Relaxed structures from a DFT study of Ir(cyclo[C(CHCH3)CHCHCHCH])(cod) adsorbed on Ir(111)

They can include metastable forms and reference structures, such as a clean host or a free molecule. Learned potentials proposed many of the starting structures, and made any amorphous part.

A slab (C15H20Ir151), relaxed in rev-vdW-DF2 with the first 100 atoms held:
186
Lattice="13.643 0 0 -6.8215 11.8152 0 0 0 30" pbc="T T F"
Ir 1.364 0.788 6
Ir 4.093 0.788 6
Ir 6.821 0.788 6
Ir 9.55 0.788 6
Ir 12.279 0.788 6
Ir 0 3.151 6
Ir 2.729 3.151 6
Ir 5.457 3.151 6
Ir 8.186 3.151 6
Ir 10.914 3.151 6
Ir -1.364 5.514 6
Ir 1.364 5.514 6
Ir 4.093 5.514 6
Ir 6.822 5.514 6
Ir 9.55 5.514 6
Ir -2.729 7.877 6
Ir 0 7.877 6
Ir 2.729 7.877 6
Ir 5.457 7.877 6
Ir 8.186 7.877 6
Ir -4.093 10.24 6
Ir -1.364 10.24 6
Ir 1.364 10.24 6
Ir 4.093 10.24 6
Ir 6.822 10.24 6
Ir 0 0 8.228
Ir 2.729 0 8.228
Ir 5.457 0 8.228
Ir 8.186 0 8.228
Ir 10.914 0 8.228
Ir -1.364 2.363 8.228
Ir 1.364 2.363 8.228
Ir 4.093 2.363 8.228
Ir 6.822 2.363 8.228
Ir 9.55 2.363 8.228
Ir -2.729 4.726 8.228
Ir 0 4.726 8.228
Ir 2.729 4.726 8.228
Ir 5.457 4.726 8.228
Ir 8.186 4.726 8.228
Ir -4.093 7.089 8.228
Ir -1.364 7.089 8.228
Ir 1.364 7.089 8.228
Ir 4.093 7.089 8.228
Ir 6.821 7.089 8.228
Ir -5.457 9.452 8.228
Ir -2.729 9.452 8.228
Ir 0 9.452 8.228
Ir 2.729 9.452 8.228
Ir 5.457 9.452 8.228
Ir 0 1.575 10.456
Ir 2.729 1.575 10.456
Ir 5.457 1.575 10.456
Ir 8.186 1.575 10.456
Ir 10.914 1.575 10.456
Ir -1.364 3.938 10.456
Ir 1.364 3.938 10.456
Ir 4.093 3.938 10.456
Ir 6.822 3.938 10.456
Ir 9.55 3.938 10.456
Ir -2.729 6.301 10.456
Ir 0 6.301 10.456
Ir 2.729 6.301 10.456
Ir 5.457 6.301 10.456
Ir 8.186 6.301 10.456
Ir -4.093 8.665 10.456
Ir -1.364 8.665 10.456
Ir 1.364 8.665 10.456
Ir 4.093 8.665 10.456
Ir 6.821 8.665 10.456
Ir -5.457 11.027 10.456
Ir -2.729 11.027 10.456
Ir 0 11.027 10.456
Ir 2.729 11.027 10.456
Ir 5.457 11.027 10.456
Ir 1.364 0.788 12.684
Ir 4.093 0.788 12.684
Ir 6.821 0.788 12.684
Ir 9.55 0.788 12.684
Ir 12.279 0.788 12.684
Ir 0 3.151 12.684
Ir 2.729 3.151 12.684
Ir 5.457 3.151 12.684
Ir 8.186 3.151 12.684
Ir 10.914 3.151 12.684
Ir -1.364 5.514 12.684
Ir 1.364 5.514 12.684
Ir 4.093 5.514 12.684
Ir 6.822 5.514 12.684
Ir 9.55 5.514 12.684
Ir -2.729 7.877 12.684
Ir 0 7.877 12.684
Ir 2.729 7.877 12.684
Ir 5.457 7.877 12.684
Ir 8.186 7.877 12.684
Ir -4.093 10.24 12.684
Ir -1.364 10.24 12.684
Ir 1.364 10.24 12.684
Ir 4.093 10.24 12.684
Ir 6.822 10.24 12.684
Ir 0.012 0.002 14.9
Ir 10.916 -0.001 14.897
Ir -1.354 2.365 14.893
Ir 1.37 2.38 14.92
Ir 4.09 2.358 14.902
Ir 6.821 2.353 14.895
Ir 9.553 2.358 14.894
Ir -2.725 4.729 14.893
Ir 0.015 4.721 14.91
Ir 2.712 4.728 14.925
Ir 5.453 4.724 14.902
Ir 8.186 4.723 14.892
Ir -4.088 7.09 14.895
Ir -1.37 7.121 14.909
Ir 1.353 7.094 14.912
Ir 4.077 7.085 14.91
Ir 6.821 7.089 14.891
Ir -0.004 9.446 14.928
Ir 2.714 9.441 14.912
Ir 5.453 9.449 14.896
Ir -5.45 9.454 14.895
Ir -2.719 9.46 14.932
Ir -4.077 11.809 14.926
Ir -1.364 11.798 14.928
Ir 1.36 11.804 14.907
Ir -0.01 1.564 17.078
Ir 2.745 1.575 17.085
Ir 5.464 1.603 17.081
Ir 8.196 1.592 17.078
Ir 10.922 1.578 17.082
Ir -1.383 3.921 17.07
Ir 4.103 3.93 17.085
Ir 6.83 3.937 17.082
Ir 9.542 3.932 17.081
Ir -2.75 6.275 17.071
Ir -0.07 6.256 17.061
Ir 2.763 6.306 17.1
Ir 5.468 6.306 17.072
Ir 8.174 6.29 17.082
Ir -4.132 8.636 17.073
Ir 4.119 8.664 17.08
Ir 6.821 8.664 17.083
Ir -5.469 11.023 17.078
Ir 0.053 11.047 17.126
Ir 2.772 11.044 17.067
Ir 5.467 11.029 17.085
Ir -1.376 8.6 17.215
Ir 1.414 8.697 17.236
Ir -2.758 11.024 17.198
Ir 1.37 3.92 17.329
Ir 1.213 6.386 19.238
C -1.276 9.886 19.225
C 0.088 10.467 19.159
H 4.039 4.321 19.328
C 1.044 9.302 19.282
C -2.472 10.735 19.317
C -1.168 8.444 19.373
H 0.506 2.653 19.465
C 1.112 3.585 19.474
H -0.731 4.659 19.519
H -3.985 9.2 19.69
H -2.194 11.741 19.668
H -1.997 7.863 19.787
H 1.996 9.525 19.779
H 0.274 11.357 19.778
H 2.857 2.392 19.883
C 0.245 8.144 19.855
C 0.264 4.708 20.01
H 3.805 6.557 20.042
H -4.517 10.858 20.019
C -3.655 10.178 20.084
C 2.383 3.312 20.271
C 3.44 4.419 20.269
C 3.017 5.867 20.37
H 0.247 8.146 20.963
H 4.177 4.225 21.075
H -3.394 10.045 21.151
H 2.075 3.077 21.307
C 2.063 6.386 21.28
C 0.068 4.857 21.522
H 2.214 7.424 21.598
H -0.816 5.5 21.664
H -0.188 3.877 21.967
C 1.272 5.505 22.231
H 1.937 4.737 22.659
H 0.919 6.107 23.081

A slab (C15H20Ir151), relaxed in rev-vdW-DF2 with the first 100 atoms held:
186
Lattice="13.643 0 0 -6.8215 11.8152 0 0 0 30" pbc="T T F"
Ir 1.364 0.788 6
Ir 4.093 0.788 6
Ir 6.821 0.788 6
Ir 9.55 0.788 6
Ir 12.279 0.788 6
Ir 0 3.151 6
Ir 2.729 3.151 6
Ir 5.457 3.151 6
Ir 8.186 3.151 6
Ir 10.914 3.151 6
Ir -1.364 5.514 6
Ir 1.364 5.514 6
Ir 4.093 5.514 6
Ir 6.822 5.514 6
Ir 9.55 5.514 6
Ir -2.729 7.877 6
Ir 0 7.877 6
Ir 2.729 7.877 6
Ir 5.457 7.877 6
Ir 8.186 7.877 6
Ir -4.093 10.24 6
Ir -1.364 10.24 6
Ir 1.364 10.24 6
Ir 4.093 10.24 6
Ir 6.822 10.24 6
Ir 0 0 8.228
Ir 2.729 0 8.228
Ir 5.457 0 8.228
Ir 8.186 0 8.228
Ir 10.914 0 8.228
Ir -1.364 2.363 8.228
Ir 1.364 2.363 8.228
Ir 4.093 2.363 8.228
Ir 6.822 2.363 8.228
Ir 9.55 2.363 8.228
Ir -2.729 4.726 8.228
Ir 0 4.726 8.228
Ir 2.729 4.726 8.228
Ir 5.457 4.726 8.228
Ir 8.186 4.726 8.228
Ir -4.093 7.089 8.228
Ir -1.364 7.089 8.228
Ir 1.364 7.089 8.228
Ir 4.093 7.089 8.228
Ir 6.821 7.089 8.228
Ir -5.457 9.452 8.228
Ir -2.729 9.452 8.228
Ir 0 9.452 8.228
Ir 2.729 9.452 8.228
Ir 5.457 9.452 8.228
Ir 0 1.575 10.456
Ir 2.729 1.575 10.456
Ir 5.457 1.575 10.456
Ir 8.186 1.575 10.456
Ir 10.914 1.575 10.456
Ir -1.364 3.938 10.456
Ir 1.364 3.938 10.456
Ir 4.093 3.938 10.456
Ir 6.822 3.938 10.456
Ir 9.55 3.938 10.456
Ir -2.729 6.301 10.456
Ir 0 6.301 10.456
Ir 2.729 6.301 10.456
Ir 5.457 6.301 10.456
Ir 8.186 6.301 10.456
Ir -4.093 8.665 10.456
Ir -1.364 8.665 10.456
Ir 1.364 8.665 10.456
Ir 4.093 8.665 10.456
Ir 6.821 8.665 10.456
Ir -5.457 11.027 10.456
Ir -2.729 11.027 10.456
Ir 0 11.027 10.456
Ir 2.729 11.027 10.456
Ir 5.457 11.027 10.456
Ir 1.364 0.788 12.684
Ir 4.093 0.788 12.684
Ir 6.821 0.788 12.684
Ir 9.55 0.788 12.684
Ir 12.279 0.788 12.684
Ir 0 3.151 12.684
Ir 2.729 3.151 12.684
Ir 5.457 3.151 12.684
Ir 8.186 3.151 12.684
Ir 10.914 3.151 12.684
Ir -1.364 5.514 12.684
Ir 1.364 5.514 12.684
Ir 4.093 5.514 12.684
Ir 6.822 5.514 12.684
Ir 9.55 5.514 12.684
Ir -2.729 7.877 12.684
Ir 0 7.877 12.684
Ir 2.729 7.877 12.684
Ir 5.457 7.877 12.684
Ir 8.186 7.877 12.684
Ir -4.093 10.24 12.684
Ir -1.364 10.24 12.684
Ir 1.364 10.24 12.684
Ir 4.093 10.24 12.684
Ir 6.822 10.24 12.684
Ir 1.367 2.358 14.895
Ir 4.099 2.357 14.892
Ir 6.824 2.354 14.898
Ir 9.552 2.356 14.895
Ir 12.279 2.357 14.896
Ir -2.724 4.728 14.901
Ir 0 4.727 14.9
Ir 2.726 4.726 14.894
Ir 5.459 4.725 14.896
Ir 8.189 4.723 14.894
Ir -4.078 7.085 14.888
Ir -1.365 7.111 14.921
Ir 1.359 7.097 14.908
Ir 4.088 7.093 14.896
Ir 6.826 7.088 14.896
Ir -5.442 9.448 14.912
Ir -2.712 9.451 14.926
Ir -0.007 9.454 14.938
Ir 2.718 9.459 14.928
Ir 5.455 9.453 14.897
Ir -6.817 11.809 14.906
Ir -4.082 11.807 14.905
Ir -1.335 11.794 14.923
Ir 1.37 11.801 14.935
Ir 4.076 11.802 14.927
Ir 0.001 1.583 17.084
Ir 2.726 1.59 17.076
Ir 5.446 1.608 17.078
Ir 8.185 1.626 17.075
Ir 10.927 1.594 17.078
Ir -1.364 3.927 17.085
Ir 1.367 3.93 17.084
Ir 4.091 3.945 17.081
Ir 6.821 3.949 17.082
Ir 9.551 3.943 17.085
Ir -2.738 6.277 17.085
Ir -0.007 6.263 17.071
Ir 2.744 6.282 17.075
Ir 5.454 6.296 17.082
Ir 8.184 6.296 17.074
Ir -4.129 8.639 17.096
Ir 1.365 8.617 17.108
Ir 4.126 8.646 17.077
Ir 6.817 8.659 17.086
Ir -5.474 11.028 17.081
Ir 5.466 11.021 17.088
Ir -2.735 11.095 17.109
Ir -0.042 11.078 17.2
Ir 2.757 11.059 17.189
Ir -1.368 8.606 17.334
C 1.005 8.867 19.154
C 1.189 10.335 19.226
C -0.473 8.623 19.324
Ir -3.082 9.76 19.277
C 2.502 10.963 19.326
C -0.119 10.965 19.361
H -4.981 11.739 19.407
H 3.262 10.233 19.645
H 8.719 1.212 19.712
H 1.703 8.249 19.736
H 7.357 8.491 19.694
H 6.629 0.156 19.781
H 9.424 7.291 19.793
H -0.728 7.684 19.828
C -1.049 9.889 19.895
H 10.437 0.878 19.995
C 9.427 0.452 20.088
C -4.635 11.011 20.157
C -4.28 8.235 20.348
H 3.93 0.429 20.394
H 6.927 10.63 20.457
C 7.96 8.733 20.591
C -5.756 10.249 20.843
C -3.377 11.328 20.752
H -1.019 9.905 20.999
H -2.334 7.874 21.141
H 9.216 0.288 21.162
C -3.174 8.575 21.16
H 7.504 8.166 21.426
H -5.741 10.473 21.923
C -3.025 10.92 22.163
H -1.966 11.157 22.346
C -3.282 9.42 22.424
H -4.276 9.275 22.872
H -3.594 11.543 22.878
H -2.56 9.048 23.166
